Relaxed structures: P-6c2 BaTiSi3O9(0001) on Fd-3m C(111)

2 cells of BaTiSi3O9(0001) on 14 of C(111), with [1-210] along [2-31]; the film is strained by +0.4% and +0.4% in the plane and −0.3% along its normal. The learned potential PET-MAD placed the film on the substrate, for up to three pairs of terminations. DFT then relaxed up to 6 Å on each side of the interface, with the rest of the substrate held and the rest of the film rigid, and the same atoms of each slab alone.

The strained slab of P-6c2 BaTiSi3O9(0001) alone (8 Ba, 72 O, 24 Si and 8 Ti atoms), relaxed in r2SCAN+rVV10:
112
Lattice="-1.2582 6.5379 0 -11.324 -2.1793 0 0 0 33.6" pbc="T T F"
O -10.558 -1.137 7.239
O -8.857 0.748 7.199
O -5.692 5.327 7.266
O -10.018 3.716 7.463
O -7.611 2.946 7.616
Si -8.846 -1.011 7.738
O -1.831 0.032 7.722
O -3.973 1.53 7.736
O -1.536 2.607 7.659
O -6.997 -0.999 7.839
Si -9.175 2.293 7.801
Si -3.468 -0.091 8.013
Si -0.629 1.208 8.01
Si -7.027 4.468 7.975
Si -3.029 2.741 8.199
O -3.455 3.902 9.127
O -9.871 1.835 9.256
O -8.947 -0.734 9.355
O -6.333 3.995 9.379
O -3.813 -0.196 9.568
O -0.32 1.34 9.582
Ba -6.531 1.106 9.925
Ti -10.062 0.258 10.45
Ba -12.353 3.217 10.45
Ti -5.042 4.673 10.6
O -4.739 3.03 11.534
O -9.844 -1.303 11.633
O -11.526 0.9 11.574
O -8.756 1.232 11.565
O -6.451 5.274 11.621
O -3.662 5.562 11.601
Si -8.966 -1.713 12.904
O -7.439 -1.12 12.901
Si -2.548 -0.029 12.903
O -1.175 0.882 12.901
O -3.823 1.001 12.902
Si -8.839 2.15 12.903
Si -0.929 2.504 12.902
Si -3.933 2.646 12.904
O -7.466 3.061 12.901
O -10.114 3.18 12.902
O -2.406 3.239 12.901
Si -7.22 4.684 12.902
O -9.771 -1.333 14.243
O -11.524 0.83 14.243
O -8.769 1.263 14.243
O -4.738 3.026 14.243
O -6.491 5.188 14.243
O -3.736 5.622 14.243
Ti -10.021 0.254 15.343
Ba -6.248 0.98 15.343
Ti -4.988 4.612 15.343
Ba -1.215 5.339 15.343
O -11.195 -0.839 16.445
O -4.09 -0.358 16.441
O -8.484 -0.223 16.442
O -10.381 1.821 16.441
O -6.162 3.519 16.445
O -3.451 4.136 16.442
Si -8.225 -1.074 17.781
Si -3.485 0.295 17.781
O -1.846 0.314 17.78
Si -0.741 1.537 17.782
O -4.003 1.86 17.783
Si -9.776 2.474 17.781
O -8.137 2.494 17.78
O -1.577 2.947 17.78
Si -3.192 3.285 17.781
Si -7.032 3.716 17.782
O -10.294 4.039 17.783
O -7.868 5.126 17.78
O -11.198 -0.84 19.122
O -4.09 -0.36 19.119
O -8.483 -0.223 19.121
O -10.381 1.819 19.119
O -6.165 3.518 19.122
O -3.451 4.136 19.121
Ti -10.02 0.254 20.221
Ba -6.249 0.982 20.224
Ti -4.987 4.612 20.221
Ba -1.216 5.341 20.224
O -3.685 5.598 21.225
O -8.694 1.265 21.326
O -4.85 3.052 21.338
O -9.786 -1.283 21.379
O -11.438 0.875 21.372
O -6.46 5.216 21.404
O -3.826 0.983 22.415
O -2.434 3.26 22.429
O -10.093 3.168 22.537
Si -2.573 -0.057 22.562
O -1.199 0.889 22.553
Si -8.789 2.2 22.621
Si -1.003 2.501 22.582
Si -3.93 2.607 22.565
O -7.445 -1.113 22.715
Si -10.207 4.791 22.667
O -7.434 3.11 22.754
Si -7.179 4.756 22.776
O -3.809 5.631 23.893
O -8.818 1.37 24.023
O -4.541 2.854 24.023
O -9.739 -1.482 24.068
O -11.789 0.782 24.053
O -6.513 5.274 24.14
Ti -10.127 0.228 24.753
Ba -6.311 1.166 25.015
Ti -5.033 4.31 25.202
Ba -1.702 5.198 25.179
O -6.119 3.276 26.095
O -3.725 4.686 26.319
O -10.161 0.24 26.395

The interface (8 Ba, 196 C, 14 H, 72 O, 24 Si and 8 Ti atoms), relaxed in r2SCAN+rVV10:
322
Lattice="-1.2582 6.5379 0 -11.324 -2.1793 0 0 0 48" pbc="T T F"
H -10.064 -1.453 6.957
H -7.548 -1.453 6.957
H -11.322 0.726 6.957
H -8.806 0.726 6.957
H -6.29 0.726 6.957
H -3.773 0.726 6.957
H -1.257 0.726 6.957
H -10.064 2.905 6.957
H -7.548 2.905 6.957
H -5.031 2.905 6.957
H -2.515 2.905 6.957
H -6.29 5.085 6.957
H -3.773 5.085 6.957
H -1.257 5.085 6.957
C -10.065 -1.453 8.057
C -7.549 -1.453 8.057
C -11.324 0.726 8.057
C -8.807 0.726 8.057
C -6.291 0.726 8.057
C -3.774 0.726 8.057
C -1.258 0.726 8.057
C -10.065 2.905 8.057
C -7.549 2.905 8.057
C -5.032 2.905 8.057
C -2.516 2.905 8.057
C -6.291 5.085 8.057
C -3.774 5.085 8.057
C -1.258 5.085 8.057
C -11.323 -0.727 8.542
C -8.807 -0.727 8.542
C -6.29 -0.727 8.542
C -10.065 1.452 8.542
C -7.549 1.452 8.542
C -5.032 1.452 8.542
C -2.516 1.452 8.542
C -11.323 3.632 8.542
C -8.807 3.632 8.542
C -6.291 3.631 8.542
C -3.774 3.632 8.542
C -1.258 3.631 8.542
C -5.032 5.811 8.542
C -2.516 5.811 8.542
C -11.324 -0.727 10.084
C -8.807 -0.727 10.084
C -6.291 -0.727 10.084
C -3.775 -0.727 10.084
C -10.066 1.453 10.084
C -7.549 1.452 10.084
C -5.033 1.453 10.084
C -2.516 1.452 10.084
C -11.324 3.632 10.084
C -8.807 3.632 10.084
C -6.291 3.632 10.084
C -3.775 3.632 10.084
C -1.258 3.632 10.084
C -2.516 5.811 10.084
C -10.066 -0.001 10.596
C -7.549 -0.001 10.596
C -5.033 -0.001 10.596
C -2.516 -0.001 10.596
C 0 0 10.596
C -11.324 2.179 10.596
C -8.807 2.179 10.596
C -6.291 2.179 10.596
C -3.774 2.179 10.596
C -1.258 2.179 10.596
C -10.066 4.358 10.596
C -7.549 4.358 10.596
C -5.033 4.358 10.596
C -2.516 4.358 10.596
C -10.066 0 12.134
C -7.549 0 12.134
C -5.033 0 12.134
C -2.517 0 12.134
C 0 0 12.134
C -11.324 2.179 12.134
C -8.808 2.179 12.134
C -6.291 2.179 12.134
C -3.775 2.179 12.134
C -1.258 2.179 12.134
C -10.066 4.359 12.134
C -7.549 4.359 12.134
C -5.033 4.359 12.134
C -2.517 4.359 12.134
C -10.066 -1.453 12.647
C -7.549 -1.453 12.647
C -11.324 0.726 12.647
C -8.808 0.726 12.647
C -6.291 0.726 12.647
C -3.775 0.726 12.647
C -1.258 0.726 12.647
C -10.066 2.906 12.647
C -7.549 2.906 12.647
C -5.033 2.906 12.647
C -2.517 2.906 12.647
C -6.291 5.085 12.647
C -3.775 5.085 12.647
C -1.258 5.085 12.647
C -10.066 -1.453 14.188
C -7.549 -1.453 14.188
C -11.324 0.726 14.188
C -8.808 0.726 14.188
C -6.291 0.726 14.188
C -3.775 0.726 14.188
C -1.258 0.726 14.188
C -10.066 2.906 14.188
C -7.549 2.906 14.188
C -5.033 2.906 14.188
C -2.517 2.906 14.188
C -6.291 5.085 14.188
C -3.775 5.085 14.188
C -1.258 5.085 14.188
C -11.324 -0.726 14.702
C -8.808 -0.726 14.702
C -6.291 -0.726 14.702
C -3.775 -0.726 14.702
C -10.066 1.453 14.702
C -7.549 1.453 14.702
C -5.033 1.453 14.702
C -2.517 1.453 14.702
C -11.324 3.632 14.702
C -8.808 3.632 14.702
C -6.291 3.632 14.702
C -3.775 3.632 14.702
C -1.258 3.632 14.702
C -2.517 5.811 14.702
C -11.324 -0.726 16.243
C -8.808 -0.726 16.243
C -6.291 -0.726 16.243
C -3.775 -0.726 16.243
C -10.066 1.453 16.243
C -7.549 1.453 16.243
C -5.033 1.453 16.243
C -2.517 1.453 16.243
C -11.324 3.632 16.243
C -8.808 3.632 16.243
C -6.291 3.632 16.243
C -3.775 3.632 16.243
C -1.258 3.632 16.243
C -2.517 5.811 16.243
C -10.066 0 16.757
C -7.549 0 16.757
C -5.033 0 16.757
C -2.517 0 16.757
C 0 0 16.757
C -11.324 2.179 16.757
C -8.808 2.179 16.757
C -6.291 2.179 16.757
C -3.775 2.179 16.757
C -1.258 2.179 16.757
C -10.066 4.359 16.757
C -7.549 4.359 16.757
C -5.033 4.359 16.757
C -2.517 4.359 16.757
C -10.065 -0.004 18.326
C -7.548 0 18.307
C -5.027 -0.001 18.308
C -2.515 -0.005 18.328
C 0 0.004 18.311
C -11.323 2.178 18.303
C -8.805 2.178 18.312
C -6.284 2.175 18.296
C -3.771 2.176 18.299
C -1.257 2.177 18.322
C -10.067 4.357 18.29
C -7.551 4.354 18.303
C -5.03 4.356 18.325
C -2.514 4.352 18.31
C -10.056 -1.461 18.819
C -11.332 0.732 18.769
C -8.811 0.732 18.791
C -6.281 0.724 18.788
C -3.768 0.729 18.822
C -1.255 0.722 18.824
C -10.064 2.909 18.808
C -7.537 2.897 18.8
C -5.021 2.899 18.813
C -2.518 2.895 18.809
C -8.817 5.079 18.789
C -6.307 5.087 18.771
C -3.774 5.082 18.806
C -1.252 5.084 18.787
C -8.789 5.073 20.334
C -10.052 -1.461 20.378
C -6.286 0.693 20.384
C -3.756 0.705 20.408
C -10.05 2.871 20.373
C -7.512 2.873 20.375
C -5.018 2.896 20.371
C -2.497 2.878 20.406
C -1.255 5.052 20.377
C -1.25 0.713 20.486
C -3.772 5.064 20.537
C -11.303 0.692 20.591
C -8.793 0.693 20.579
C -6.267 5.052 20.596
C -6.269 -0.754 20.679
C -1.239 3.606 20.694
C -11.302 -0.759 20.837
C -10.043 1.421 20.761
C -7.532 1.42 20.778
C -8.765 3.627 20.839
C -6.266 3.6 20.801
C -5.02 5.794 20.791
C -2.503 5.78 20.757
C -5.03 1.433 20.879
C -11.318 3.614 20.879
C -3.757 3.578 20.947
C -8.782 -0.795 20.956
C -2.526 1.45 20.955
O -8.702 3.741 22.21
O -5.037 1.497 22.274
O -11.352 3.672 22.27
Ti -3.703 2.647 23.037
Ti -10.017 4.784 23.141
Ba -1.132 -0.032 23.319
Ba -7.357 2.042 23.511
O -2.354 3.742 23.978
O -7.489 -0.561 24.079
O -10.218 -0.984 24.154
O -5.066 3.345 24.172
O -3.274 1.193 24.263
O -9.621 3.431 24.448
Si -6.667 -0.755 25.449
Si -1.662 3.606 25.439
O -5.572 0.493 25.506
O -7.046 4.397 25.47
Si -10.51 -0.272 25.558
Si -3.93 0.537 25.567
O -0.807 2.211 25.567
O -11.909 2.671 25.589
Si -5.424 4.1 25.55
O -4.636 5.524 25.609
O -9.717 1.147 25.655
Si -10.274 2.695 25.687
O -2.625 3.802 26.719
O -10.257 -1.202 26.842
O -7.562 -0.586 26.78
O -3.361 1.169 26.928
O -5.254 3.195 26.864
O -9.667 3.278 27.049
Ti -8.72 -1.598 27.971
Ba -1.169 -0.144 27.971
Ba -7.461 2.035 27.971
Ti -3.688 2.761 27.971
O -8.968 -0.009 29.07
O -4.938 1.748 29.07
O -2.192 2.181 29.073
O -11.229 3.927 29.07
O -3.935 4.349 29.07
O -8.483 4.361 29.073
O -11.301 -0.217 30.408
O -3.58 -0.161 30.411
O -6.236 -0.052 30.408
Si -9.772 0.373 30.409
Si -4.863 0.862 30.409
O -9.872 2.018 30.411
Si -1.457 2.687 30.411
Si -11.154 3.041 30.409
O -6.268 4.141 30.408
O -1.203 4.307 30.408
Si -4.739 4.731 30.409
Si -7.748 4.867 30.411
O -8.967 -0.011 31.747
O -4.938 1.747 31.749
O -2.188 2.182 31.75
O -11.229 3.926 31.749
O -3.934 4.348 31.747
O -8.479 4.361 31.75
Ti -8.721 -1.599 32.849
Ti -3.688 2.76 32.849
Ba -1.169 -0.142 32.852
Ba -7.461 2.037 32.852
O -7.54 -0.502 33.948
O -2.508 3.857 33.948
O -10.257 -1.128 33.95
O -3.331 1.198 33.952
O -5.224 3.23 33.95
O -9.622 3.377 33.952
Si -6.674 -0.703 35.287
Si -10.521 -0.276 35.288
O -5.575 0.527 35.287
Si -3.937 0.543 35.289
O -9.72 1.154 35.288
O -0.81 2.24 35.286
O -11.866 2.706 35.287
Si -10.228 2.722 35.289
Si -1.641 3.655 35.287
Si -5.489 4.083 35.288
O -7.101 4.42 35.286
O -4.687 5.512 35.288
O -10.299 -1.21 36.587
O -7.612 -0.437 36.564
O -3.267 1.253 36.551
O -5.226 3.193 36.624
O -2.529 3.919 36.618
O -9.619 3.376 36.66
Ti -8.691 -1.519 37.594
Ti -3.651 2.783 37.742
Ba -1.412 -0.174 37.763
Ba -7.248 2.224 38.223
O -9.281 0.041 38.628
O -1.756 2.348 38.611
O -4.302 1.444 38.836
O -8.497 4.869 38.804
O -4.41 4.179 38.932
O -11.131 3.71 39.065
Si -11.094 2.478 39.992
Si -6.768 -0.979 40.212
Si -9.637 0.01 40.184
Si -1.43 2.344 40.185
O -6.035 0.474 40.339
Si -5.229 4.337 40.394
O -11.199 -0.479 40.495
Si -4.305 1.158 40.456
O -9.766 1.706 40.46
O -1.107 3.986 40.547
O -6.926 4.362 40.578
O -3.713 -0.565 40.728
O -8.331 -0.68 40.927
O -2.663 1.67 40.952
O -4.953 2.778 40.983

The strained slab of P-6c2 BaTiSi3O9(0001) alone (8 Ba, 72 O, 24 Si and 8 Ti atoms), relaxed in r2SCAN+rVV10:
112
Lattice="-1.2582 6.5379 0 -11.324 -2.1793 0 0 0 33.6" pbc="T T F"
O -3.592 2.774 7.204
O -11.117 4.518 7.293
O -8.36 4.173 7.537
Ba -0.639 -0.087 8.374
Ti -9.778 4.671 8.417
Ba -7.429 2.189 8.492
Ti -3.581 2.77 8.847
O -7.541 -0.408 9.497
O -3.273 1.048 9.548
O -2.247 3.919 9.541
O -9.681 3.117 9.573
O -5.229 3.315 9.59
O -10.18 -1.114 9.717
Si -6.716 -0.646 10.849
O -5.544 0.533 10.895
Si -3.91 0.493 10.941
O -7.142 4.455 10.874
Si -10.482 -0.304 11.039
O -0.78 2.259 11.027
Si -10.183 2.671 11.026
Si -1.557 3.687 11.004
Si -5.549 4.096 10.984
O -4.687 5.476 11.048
O -11.816 2.731 11.14
O -9.696 1.121 11.192
O -7.558 -0.486 12.219
O -3.314 1.227 12.238
O -2.576 3.863 12.228
O -5.275 3.202 12.282
O -9.516 3.435 12.261
O -10.289 -1.17 12.381
Ti -8.705 -1.6 13.382
Ba -1.155 -0.146 13.381
Ba -7.446 2.033 13.381
Ti -3.673 2.758 13.382
O -8.953 -0.011 14.48
O -4.923 1.746 14.481
O -2.177 2.179 14.483
O -11.214 3.925 14.481
O -3.92 4.347 14.48
O -8.468 4.359 14.483
O -11.286 -0.22 15.819
O -3.565 -0.163 15.822
O -6.221 -0.054 15.819
Si -9.757 0.371 15.82
Si -4.848 0.859 15.82
O -9.857 2.016 15.822
Si -1.442 2.685 15.821
Si -11.139 3.039 15.82
O -6.253 4.139 15.819
O -1.188 4.305 15.819
Si -4.724 4.729 15.82
Si -7.733 4.865 15.821
O -8.952 -0.013 17.158
O -4.923 1.745 17.16
O -2.173 2.179 17.16
O -11.214 3.924 17.16
O -3.919 4.345 17.158
O -8.464 4.359 17.16
Ti -8.706 -1.601 18.26
Ba -1.155 -0.144 18.262
Ba -7.446 2.035 18.262
Ti -3.673 2.758 18.26
O -10.242 -1.13 19.361
O -7.526 -0.504 19.359
O -3.316 1.195 19.362
O -5.209 3.228 19.361
O -9.607 3.375 19.362
O -2.493 3.854 19.359
Si -6.659 -0.706 20.698
Si -10.506 -0.278 20.699
O -5.56 0.524 20.698
Si -3.922 0.541 20.7
O -9.705 1.151 20.698
O -0.795 2.238 20.697
O -11.851 2.704 20.698
Si -10.213 2.72 20.7
Si -1.626 3.653 20.698
Si -5.473 4.081 20.699
O -7.086 4.418 20.697
O -4.672 5.51 20.698
O -10.284 -1.212 21.997
O -7.597 -0.439 21.974
O -3.252 1.251 21.961
O -5.211 3.191 22.034
O -2.514 3.917 22.028
O -9.604 3.374 22.07
Ti -8.677 -1.521 23.005
Ba -1.397 -0.176 23.174
Ti -3.636 2.781 23.152
Ba -7.233 2.222 23.633
O -9.266 0.039 24.038
O -1.742 2.346 24.022
O -4.287 1.442 24.246
O -8.482 4.867 24.215
O -4.395 4.177 24.343
O -11.116 3.708 24.475
Si -11.079 2.476 25.402
Si -6.753 -0.981 25.622
Si -9.622 0.008 25.594
Si -1.415 2.342 25.595
O -6.02 0.472 25.749
Si -5.213 4.335 25.804
O -11.184 -0.482 25.905
Si -4.29 1.156 25.866
O -9.751 1.704 25.871
O -1.092 3.983 25.957
O -6.911 4.36 25.988
O -3.699 -0.567 26.139
O -8.316 -0.682 26.337
O -2.648 1.667 26.362
O -4.938 2.776 26.394
